Relaxed surfaces of La2MgIn8 (P4/mmm)

Miller indices refer to the conventional cell with roughly a = 4.9 Å, c = 12.4 Å. A slab's termination, or an adsorbate's site, needn't be the most stable one. Unless it was free, the lattice is the bulk crystal's, which may come from another functional.

A (113) slab (32 In, 8 La and 4 Mg atoms), relaxed in r2SCAN:
44
Lattice="6.9199 0 0 3.4599 16.1686 0 0 0 24.1999" pbc="T T F"
In 1.584 0.18 7.747
In 5.338 0.179 7.748
In 3.46 2.973 7.925
Mg 6.921 14.056 7.857
La 6.921 3.014 8.022
In 1.908 5.775 8.226
In 5.011 5.776 8.23
In 5.279 11.579 8.24
In 8.56 11.578 8.241
In 6.918 8.844 8.334
La 3.459 8.779 8.419
In 5.235 14.095 10.328
In 8.605 14.094 10.329
La 3.46 0.743 10.625
In 6.92 0.733 10.552
Mg 3.46 11.764 10.656
In 1.766 3.66 10.766
In 5.158 3.658 10.768
In 3.46 6.614 11.047
La 6.92 6.556 11.038
In 5.245 9.453 11.086
In 8.594 9.453 11.085
In 5.135 11.778 13.114
In 8.706 11.778 13.115
In 6.92 14.617 13.153
La 3.46 14.676 13.162
In 1.762 1.405 13.432
In 5.154 1.403 13.434
Mg 6.919 9.467 13.544
La 3.46 4.32 13.575
In 6.92 4.33 13.647
In 1.774 7.137 13.871
In 5.145 7.137 13.872
La 6.921 12.452 15.781
In 3.462 12.387 15.866
In 5.101 9.652 15.96
In 8.74 9.653 15.959
In 5.369 15.456 15.97
In 8.472 15.456 15.974
La 6.919 2.049 16.178
In 3.46 2.09 16.275
Mg 3.459 7.175 16.343
In 1.582 4.884 16.451
In 5.335 4.883 16.453

A (112) slab (64 In, 16 La and 8 Mg atoms), relaxed in r2SCAN:
88
Lattice="13.8398 0 0 0 14.1975 0 0 0 27.7246" pbc="T T F"
Mg 0 14.172 8.048
In 1.624 11.77 8.443
In 12.215 11.77 8.443
In 5.406 11.897 8.65
In 8.434 11.897 8.65
In 6.92 9.089 8.944
In 0 9.065 8.951
La 3.464 9.124 9.048
La 10.376 9.124 9.048
In 1.851 6.201 9.438
In 11.989 6.201 9.438
In 5.041 6.218 9.463
In 8.799 6.218 9.463
La 0 3.414 9.742
In 3.509 3.513 9.653
In 10.331 3.513 9.653
In 5.335 0.568 9.802
In 8.505 0.568 9.802
In 2.015 0.81 9.821
In 11.825 0.81 9.821
La 6.92 3.457 9.819
Mg 3.432 12.593 10.707
Mg 10.407 12.593 10.707
In 1.698 10.325 11.515
In 5.197 10.302 11.54
In 8.643 10.302 11.54
In 12.142 10.325 11.515
In 3.448 7.511 12.047
In 10.391 7.511 12.047
La 0 7.473 12.099
La 6.92 7.455 12.139
In 1.748 4.564 12.368
In 5.152 4.589 12.393
In 8.688 4.589 12.393
In 12.091 4.564 12.368
In 0 1.551 12.506
In 6.92 1.648 12.632
La 3.479 1.657 12.697
La 10.36 1.657 12.697
In 5.21 13.061 13.011
In 8.629 13.061 13.011
In 1.76 13.034 13.068
In 12.079 13.034 13.068
Mg 0 10.821 13.866
Mg 6.92 10.828 13.859
In 1.71 8.588 14.714
In 5.159 8.616 14.657
In 8.68 8.616 14.657
In 12.13 8.588 14.714
La 3.441 5.795 15.028
La 10.399 5.795 15.028
In 0 5.804 15.092
In 6.92 5.901 15.219
In 1.768 2.863 15.332
In 12.071 2.863 15.332
In 5.172 2.888 15.357
In 8.668 2.888 15.357
La 0 14.195 15.586
La 6.92 14.176 15.626
In 3.472 14.139 15.677
In 10.368 14.139 15.677
In 1.723 11.347 16.185
In 5.222 11.325 16.209
In 8.617 11.325 16.209
In 12.117 11.347 16.185
Mg 3.487 9.057 17.017
Mg 10.352 9.057 17.017
La 0 3.995 17.906
In 4.905 6.642 17.904
In 8.935 6.642 17.904
In 1.585 6.884 17.922
In 12.255 6.884 17.922
La 6.92 4.038 17.983
In 3.411 3.939 18.072
In 10.428 3.939 18.072
In 1.879 1.234 18.261
In 11.961 1.234 18.261
In 5.069 1.251 18.287
In 8.771 1.251 18.287
La 3.456 12.526 18.677
La 10.384 12.526 18.677
In 0 12.561 18.781
In 6.92 12.585 18.774
In 1.514 9.752 19.075
In 12.326 9.752 19.075
In 5.295 9.879 19.282
In 8.544 9.879 19.282
Mg 6.92 7.478 19.677

A (100) slab (24 In, 6 La and 3 Mg atoms), relaxed in r2SCAN with the first 11 atoms held:
33
Lattice="4.8931 0 0 0 12.3969 0 0 0 27.8728" pbc="T T F"
In 0 1.598 12.713
In 2.447 3.857 12.713
In 0 6.198 12.713
In 2.447 8.54 12.713
In 0 10.799 12.713
Mg 0 0 15.16
In 2.447 1.598 15.16
La 0 3.859 15.16
In 2.447 6.198 15.16
La 0 8.538 15.16
In 2.447 10.799 15.16
In 0 1.558 7.587
In 0 10.839 7.587
In 2.447 3.452 7.777
In 0 6.198 7.807
In 2.447 8.945 7.777
In 2.447 6.198 10.04
Mg 0 0 10.223
In 2.447 1.581 10.314
La 0 3.849 10.3
La 0 8.548 10.3
In 2.447 10.816 10.314
In 2.447 3.78 17.614
In 0 6.198 17.597
In 2.447 8.617 17.614
In 0 1.538 17.687
In 0 10.859 17.687
In 2.447 6.198 19.763
La 0 3.858 19.983
La 0 8.539 19.983
In 2.447 1.622 20.097
In 2.447 10.775 20.097
Mg 0 0 20.298

A (001) slab (16 In, 4 La and 2 Mg atoms), relaxed in r2SCAN:
22
Lattice="6.9199 0 0 0 6.9199 0 0 0 28.0369" pbc="T T F"
Mg 0 0 8.023
In 1.847 1.847 9.299
In 5.073 1.847 9.299
In 1.847 5.073 9.299
In 5.073 5.073 9.299
In 3.46 0 11.577
In 0 3.46 11.577
La 0 0 11.726
La 3.46 3.46 11.727
In 1.73 1.73 14.018
In 5.19 1.73 14.018
In 1.73 5.19 14.018
In 5.19 5.19 14.018
La 0 0 16.31
La 3.46 3.46 16.311
In 3.46 0 16.46
In 0 3.46 16.46
In 1.613 1.613 18.738
In 5.307 1.613 18.738
In 1.613 5.307 18.738
In 5.307 5.307 18.738
Mg 3.46 3.46 20.014
